Relaxed structures: F-43m AlSb(110) on I-42d CuGaSe2(101)

4 cells of AlSb(110) on 3 of CuGaSe2(101), with [1-1-1] along [1-3-1]; the film is strained by +0.4% and −3.8% in the plane and +0.8% along its normal. The learned potential PET-MAD placed the film on the substrate, for up to three pairs of terminations. DFT then relaxed up to 6 Å on each side of the interface, with the rest of the substrate held and the rest of the film rigid, and the same atoms of each slab alone.

The interface (44 Al, 30 Cu, 30 Ga, 44 Sb and 60 Se atoms), relaxed in r2SCAN+rVV10:
208
Lattice="8.3915 6.1885 0 -8.3915 6.1885 0 0 0 61.44" pbc="T T F"
Se -6.977 5.305 6.813
Se -1.382 5.305 6.813
Se 4.212 5.305 6.813
Se 1.314 2.914 7.825
Se -1.483 9.103 7.825
Se 4.111 9.103 7.825
Ga -5.987 7.027 8.002
Ga -0.393 7.027 8.002
Ga 5.201 7.027 8.002
Ga -2.809 4.657 8.598
Ga 2.785 4.657 8.598
Ga -0.012 10.845 8.598
Se -4.11 6.612 9.377
Se 1.484 6.612 9.377
Se 7.079 6.612 9.377
Cu 0.112 2.336 9.818
Cu -2.685 8.524 9.818
Cu 2.91 8.524 9.818
Se -1.396 4.105 10.515
Se 4.198 4.105 10.515
Se 1.401 10.294 10.515
Cu -5.627 5.978 11.131
Cu -0.032 5.978 11.131
Cu 5.562 5.978 11.131
Se 1.394 1.666 11.749
Se -1.404 7.855 11.749
Se 4.191 7.855 11.749
Ga -2.797 3.527 12.39
Ga 2.797 3.527 12.39
Ga 0 9.715 12.39
Se -4.217 5.39 13.014
Se 1.377 5.39 13.014
Se 6.971 5.39 13.014
Ga 0 1.065 13.638
Ga -2.797 7.253 13.638
Ga 2.797 7.253 13.638
Se -1.399 2.938 14.281
Se -4.196 9.126 14.281
Se 1.399 9.126 14.281
Cu -5.594 4.791 14.885
Cu 0 4.791 14.885
Cu 5.594 4.791 14.885
Se -6.971 6.654 15.509
Se -1.377 6.654 15.509
Se 4.217 6.654 15.509
Cu -2.797 2.329 16.133
Cu 2.797 2.329 16.133
Cu 0 8.518 16.133
Se -4.196 4.183 16.737
Se 1.399 4.183 16.737
Se -1.399 10.371 16.737
Ga -2.797 6.055 17.38
Ga 2.797 6.055 17.38
Ga 0 12.244 17.38
Se -1.42 1.73 18.004
Se -4.217 7.919 18.004
Se 1.377 7.919 18.004
Ga 0 3.593 18.628
Ga -2.797 9.782 18.628
Ga 2.797 9.782 18.628
Se -6.993 5.466 19.271
Se -1.399 5.466 19.271
Se 4.196 5.466 19.271
Cu -5.594 7.32 19.875
Cu 0 7.32 19.875
Cu 5.594 7.32 19.875
Se 1.42 2.994 20.499
Se -1.377 9.183 20.499
Se 4.217 9.183 20.499
Cu -2.797 4.858 21.123
Cu 2.797 4.858 21.123
Cu 0 11.046 21.123
Se -4.196 6.711 21.727
Se 1.399 6.711 21.727
Se 6.993 6.711 21.727
Ga 0 2.396 22.37
Ga -2.797 8.584 22.37
Ga 2.797 8.584 22.37
Se -1.42 4.259 22.994
Se 4.174 4.259 22.994
Se 1.377 10.447 22.994
Ga -5.594 6.122 23.618
Ga 0 6.122 23.618
Ga 5.594 6.122 23.618
Se 1.399 1.806 24.261
Se -1.399 7.995 24.261
Se 4.196 7.995 24.261
Cu -2.797 3.66 24.866
Cu 2.797 3.66 24.866
Cu 0 9.848 24.866
Se -4.174 5.523 25.489
Se 1.42 5.523 25.489
Se 7.014 5.523 25.489
Cu 0.012 1.19 26.134
Cu -2.823 7.402 26.095
Cu 2.907 7.31 26.226
Se -1.466 2.987 26.734
Se 1.445 9.174 26.662
Se -4.19 9.263 26.698
Ga -5.575 4.872 27.343
Ga -0.048 4.877 27.257
Ga 5.597 4.936 27.375
Se -1.443 6.736 27.934
Se -6.967 6.758 27.974
Se 4.146 6.709 28.242
Ga -0.006 8.611 28.512
Ga 2.761 2.499 28.574
Ga -2.771 2.383 28.733
Se 1.37 4.423 29.112
Se -1.213 10.608 29.125
Se -4.259 4.255 29.282
Cu -2.575 5.918 29.846
Cu -8.07 6.145 30.037
Cu 2.691 6.193 30.229
Se -4.046 8.04 30.272
Se -1.013 2.09 30.399
Se 1.147 8.076 30.57
Cu 2.132 10.219 30.582
Cu -2.839 9.954 30.691
Cu -0.555 4.471 30.803
Sb -6.784 5.715 32.328
Sb 1.566 5.116 32.45
Sb -2.335 5.653 32.385
Al -4.575 7.115 32.446
Al -0.695 0.876 32.479
Al -0.156 7.121 32.539
Sb 5.748 5.364 32.551
Al 3.585 6.748 32.725
Al -2.447 4.058 34.535
Sb 3.746 8.74 34.486
Al 1.654 10.371 34.545
Sb -0.423 2.409 34.636
Sb -0.352 8.709 34.645
Sb -4.556 8.546 34.684
Al 1.746 3.91 34.777
Al -2.525 10.185 34.764
Al 3.78 7.209 36.75
Al -0.415 0.931 36.838
Sb -6.699 5.545 36.824
Sb -2.481 5.507 36.787
Sb 1.712 5.562 36.841
Al -0.396 7.137 36.804
Sb 5.857 5.578 36.87
Al -4.579 7.078 36.866
Sb -0.401 2.447 39.014
Al -2.498 4.039 39.014
Al 1.698 4.039 39.014
Sb -4.596 8.635 39.014
Sb -0.401 8.635 39.014
Sb 3.795 8.635 39.014
Al -2.498 10.227 39.014
Al 1.698 10.227 39.014
Al -0.4 0.944 41.21
Sb -6.694 5.541 41.21
Sb -2.498 5.541 41.21
Sb 1.697 5.541 41.21
Sb 5.893 5.541 41.21
Al -4.596 7.133 41.21
Al -0.4 7.133 41.21
Al 3.796 7.133 41.21
Sb -0.401 2.447 43.407
Al -2.498 4.039 43.407
Al 1.698 4.039 43.407
Sb -4.596 8.635 43.407
Sb -0.401 8.635 43.407
Sb 3.795 8.635 43.407
Al -2.498 10.227 43.407
Al 1.698 10.227 43.407
Al -0.4 0.944 45.603
Sb -6.694 5.541 45.603
Sb -2.498 5.541 45.603
Sb 1.697 5.541 45.603
Sb 5.893 5.541 45.603
Al -4.596 7.133 45.603
Al -0.4 7.133 45.603
Al 3.796 7.133 45.603
Sb -0.401 2.447 47.8
Al -2.498 4.039 47.8
Al 1.698 4.039 47.8
Sb -4.596 8.635 47.8
Sb -0.401 8.635 47.8
Sb 3.795 8.635 47.8
Al -2.498 10.227 47.8
Al 1.698 10.227 47.8
Al -0.401 0.924 49.966
Sb -6.694 5.512 50.021
Sb -2.498 5.512 50.021
Sb 1.698 5.512 50.021
Sb 5.894 5.512 50.021
Al -4.597 7.112 49.966
Al -0.401 7.112 49.966
Al 3.794 7.112 49.966
Sb -0.398 2.459 52.137
Sb -4.594 8.647 52.137
Sb -0.398 8.647 52.137
Sb 3.798 8.647 52.137
Al -2.496 4.067 52.293
Al 1.7 4.067 52.293
Al -2.496 10.255 52.293
Al 1.7 10.255 52.293
Al -0.409 0.428 53.798
Al -4.604 6.617 53.798
Al -0.409 6.617 53.798
Al 3.787 6.617 53.798
Sb -6.7 5.327 54.652
Sb -2.505 5.327 54.652
Sb 1.691 5.327 54.652
Sb 5.887 5.327 54.652

The strained slab of F-43m AlSb(110) alone (44 Al and 44 Sb atoms), relaxed in r2SCAN+rVV10:
88
Lattice="8.3915 6.1885 0 -8.3915 6.1885 0 0 0 35.84" pbc="T T F"
Sb -6.7 5.32 6.676
Sb -2.503 5.319 6.675
Sb 1.692 5.32 6.674
Sb 5.886 5.32 6.675
Al -0.407 0.427 7.516
Al -4.601 6.616 7.517
Al -0.405 6.614 7.518
Al 3.789 6.617 7.516
Al -2.497 4.061 9.035
Al 1.698 4.061 9.034
Al -2.497 10.249 9.033
Al 1.7 10.249 9.035
Sb -0.401 2.451 9.187
Sb -4.597 8.641 9.187
Sb -0.401 8.64 9.187
Sb 3.796 8.641 9.187
Sb -6.695 5.504 11.308
Sb -2.5 5.505 11.309
Sb 1.696 5.505 11.308
Sb 5.891 5.503 11.308
Al -0.401 0.915 11.36
Al -4.596 7.104 11.36
Al -0.401 7.104 11.359
Al 3.795 7.104 11.36
Sb -0.405 2.437 13.527
Al -2.502 4.029 13.528
Al 1.694 4.029 13.528
Sb -4.601 8.626 13.527
Sb -0.405 8.626 13.527
Sb 3.791 8.626 13.527
Al -2.502 10.218 13.528
Al 1.694 10.218 13.528
Al -0.404 0.935 15.724
Sb -6.698 5.532 15.724
Sb -2.503 5.532 15.724
Sb 1.693 5.532 15.724
Sb 5.889 5.531 15.724
Al -4.6 7.123 15.724
Al -0.404 7.123 15.724
Al 3.792 7.123 15.724
Sb -0.405 2.437 17.921
Al -2.502 4.029 17.921
Al 1.694 4.029 17.921
Sb -4.601 8.626 17.921
Sb -0.405 8.626 17.921
Sb 3.791 8.626 17.921
Al -2.502 10.218 17.921
Al 1.694 10.218 17.921
Al -0.404 0.935 20.117
Sb -6.698 5.532 20.117
Sb -2.503 5.532 20.117
Sb 1.693 5.532 20.117
Sb 5.889 5.531 20.117
Al -4.6 7.123 20.117
Al -0.404 7.123 20.117
Al 3.792 7.123 20.117
Sb -0.405 2.437 22.314
Al -2.502 4.029 22.314
Al 1.694 4.029 22.314
Sb -4.601 8.626 22.314
Sb -0.405 8.626 22.314
Sb 3.791 8.626 22.314
Al -2.502 10.218 22.314
Al 1.694 10.218 22.314
Al -0.406 0.914 24.48
Sb -6.698 5.503 24.535
Sb -2.502 5.503 24.535
Sb 1.694 5.503 24.535
Sb 5.889 5.503 24.535
Al -4.601 7.103 24.48
Al -0.406 7.103 24.48
Al 3.79 7.103 24.48
Sb -0.402 2.449 26.651
Sb -4.598 8.638 26.651
Sb -0.402 8.638 26.651
Sb 3.793 8.638 26.651
Al -2.5 4.057 26.807
Al 1.695 4.057 26.807
Al -2.5 10.245 26.807
Al 1.696 10.245 26.807
Al -0.413 0.419 28.312
Al -4.609 6.607 28.312
Al -0.413 6.607 28.312
Al 3.783 6.607 28.312
Sb -6.705 5.317 29.166
Sb -2.509 5.317 29.166
Sb 1.687 5.317 29.166
Sb 5.883 5.317 29.166

The interface (44 Al, 30 Cu, 30 Ga, 44 Sb and 60 Se atoms), relaxed in r2SCAN+rVV10:
208
Lattice="8.3915 6.1885 0 -8.3915 6.1885 0 0 0 61.44" pbc="T T F"
Se -1.78 1.667 6.802
Se -4.577 7.855 6.802
Se 1.018 7.855 6.802
Cu -0.081 0.382 7.492
Cu -2.878 6.571 7.492
Cu 2.717 6.571 7.492
Cu -0.322 2.949 8.088
Cu -3.119 9.137 8.088
Cu 2.475 9.137 8.088
Se -6.889 5.226 8.385
Se -1.294 5.226 8.385
Se 4.3 5.226 8.385
Ga -5.51 7.199 8.893
Ga 0.085 7.199 8.893
Ga 5.679 7.199 8.893
Se 1.42 2.841 9.638
Se -1.377 9.029 9.638
Se 4.217 9.029 9.638
Ga -2.793 4.752 10.235
Ga 2.802 4.752 10.235
Ga 0.004 10.941 10.235
Se -4.199 6.607 10.873
Se 1.395 6.607 10.873
Se 6.989 6.607 10.873
Cu -0.005 2.265 11.477
Cu -2.803 8.454 11.477
Cu 2.792 8.454 11.477
Se -1.377 4.126 12.1
Se 4.217 4.126 12.1
Se 1.42 10.314 12.1
Cu -5.594 5.989 12.724
Cu 0 5.989 12.724
Cu 5.594 5.989 12.724
Se 1.399 1.654 13.329
Se -1.399 7.842 13.329
Se 4.196 7.842 13.329
Ga -2.797 3.527 13.972
Ga 2.797 3.527 13.972
Ga 0 9.715 13.972
Se -4.217 5.39 14.596
Se 1.377 5.39 14.596
Se 6.971 5.39 14.596
Ga 0 1.065 15.219
Ga -2.797 7.253 15.219
Ga 2.797 7.253 15.219
Se -1.399 2.938 15.862
Se -4.196 9.126 15.862
Se 1.399 9.126 15.862
Cu -5.594 4.791 16.467
Cu 0 4.791 16.467
Cu 5.594 4.791 16.467
Se -6.971 6.654 17.091
Se -1.377 6.654 17.091
Se 4.217 6.654 17.091
Cu -2.797 2.329 17.714
Cu 2.797 2.329 17.714
Cu 0 8.518 17.714
Se -4.196 4.183 18.319
Se 1.399 4.183 18.319
Se -1.399 10.371 18.319
Ga -2.797 6.055 18.962
Ga 2.797 6.055 18.962
Ga 0 12.244 18.962
Se -1.42 1.73 19.586
Se -4.217 7.919 19.586
Se 1.377 7.919 19.586
Ga 0 3.593 20.209
Ga -2.797 9.782 20.209
Ga 2.797 9.782 20.209
Se -6.993 5.466 20.853
Se -1.399 5.466 20.853
Se 4.196 5.466 20.853
Cu -5.594 7.32 21.457
Cu 0 7.32 21.457
Cu 5.594 7.32 21.457
Se 1.42 2.994 22.081
Se -1.377 9.183 22.081
Se 4.217 9.183 22.081
Cu -2.797 4.858 22.705
Cu 2.797 4.858 22.705
Cu 0 11.046 22.705
Se -4.196 6.711 23.309
Se 1.399 6.711 23.309
Se 6.993 6.711 23.309
Ga 0 2.396 23.952
Ga -2.797 8.584 23.952
Ga 2.797 8.584 23.952
Se -1.42 4.259 24.576
Se 4.174 4.259 24.576
Se 1.377 10.447 24.576
Ga -5.594 6.122 25.2
Ga 0 6.122 25.2
Ga 5.594 6.122 25.2
Se -1.381 8.01 25.841
Se 4.183 8 25.839
Se 1.396 1.792 25.867
Cu 2.732 3.696 26.409
Cu -2.744 3.602 26.459
Cu 0.131 9.774 26.527
Se -4.167 5.455 27.026
Se 7.113 5.487 26.98
Se 1.425 5.591 27.07
Cu -2.891 7.388 27.582
Cu 2.739 7.499 27.699
Cu 0.049 1.14 27.772
Se 4.164 3.087 28.221
Se -1.32 3.029 28.286
Se 1.35 9.264 28.549
Ga 5.574 5.006 28.758
Ga -0.077 5.011 28.869
Ga -5.439 4.895 28.998
Se 4.287 6.856 29.387
Se -1.592 6.801 29.475
Se -6.87 6.75 29.655
Ga 2.934 2.617 30.234
Ga -2.534 2.333 30.317
Ga -0.217 8.666 30.41
Se 1.225 4.3 30.788
Se -1.593 10.701 30.758
Se -3.974 4.316 30.876
Al -2.648 6.113 31.991
Al -6.989 6.46 32.238
Sb -0.89 1.592 32.415
Sb 3.655 7.479 32.507
Sb -4.677 7.767 32.491
Al 1.674 5.861 32.638
Al 5.735 5.861 32.68
Sb -0.42 7.444 32.708
Sb 1.524 10.816 34.365
Sb -2.774 4.683 34.46
Al 3.612 9.111 34.577
Al -0.761 3.016 34.666
Al 3.64 2.914 34.794
Sb 1.484 4.384 34.781
Sb 5.77 4.412 34.833
Al -0.466 9.127 34.76
Al -6.913 5.981 36.738
Sb -0.599 1.441 36.818
Al -2.674 5.994 36.787
Sb 3.597 7.685 36.831
Al 1.553 6.026 36.864
Al 5.687 6.078 36.889
Sb -4.793 7.535 36.901
Sb -0.557 7.578 36.892
Al -0.59 2.935 39.034
Al 3.605 2.935 39.034
Sb -2.689 4.527 39.034
Sb 1.507 4.527 39.034
Sb 5.703 4.527 39.034
Al -0.59 9.123 39.034
Al 3.605 9.123 39.034
Sb 1.507 10.715 39.034
Sb -0.591 1.432 41.23
Al -6.884 6.029 41.23
Al -2.688 6.029 41.23
Al 1.508 6.029 41.23
Al 5.703 6.029 41.23
Sb -4.787 7.621 41.23
Sb -0.591 7.621 41.23
Sb 3.605 7.621 41.23
Al -0.59 2.935 43.427
Al 3.605 2.935 43.427
Sb -2.689 4.527 43.427
Sb 1.507 4.527 43.427
Sb 5.703 4.527 43.427
Al -0.59 9.123 43.427
Al 3.605 9.123 43.427
Sb 1.507 10.715 43.427
Sb -0.591 1.432 45.624
Al -6.884 6.029 45.624
Al -2.688 6.029 45.624
Al 1.508 6.029 45.624
Al 5.703 6.029 45.624
Sb -4.787 7.621 45.624
Sb -0.591 7.621 45.624
Sb 3.605 7.621 45.624
Al -0.59 2.935 47.82
Al 3.605 2.935 47.82
Sb -2.689 4.527 47.82
Sb 1.507 4.527 47.82
Sb 5.703 4.527 47.82
Al -0.59 9.123 47.82
Al 3.605 9.123 47.82
Sb 1.507 10.715 47.82
Sb -0.591 1.461 50.041
Al -6.886 6.05 49.986
Al -2.69 6.05 49.986
Al 1.506 6.05 49.986
Al 5.702 6.05 49.986
Sb -4.786 7.65 50.041
Sb -0.591 7.65 50.041
Sb 3.605 7.65 50.041
Sb -2.687 4.514 52.157
Sb 1.509 4.514 52.157
Sb 5.705 4.514 52.157
Sb 1.509 10.703 52.157
Al -0.589 2.907 52.313
Al 3.607 2.907 52.313
Al -0.589 9.095 52.313
Al 3.607 9.095 52.313
Al -6.893 6.545 53.819
Al -2.697 6.545 53.819
Al 1.499 6.545 53.819
Al 5.694 6.545 53.819
Sb -0.597 1.647 54.673
Sb -4.793 7.835 54.673
Sb -0.597 7.835 54.673
Sb 3.599 7.835 54.673
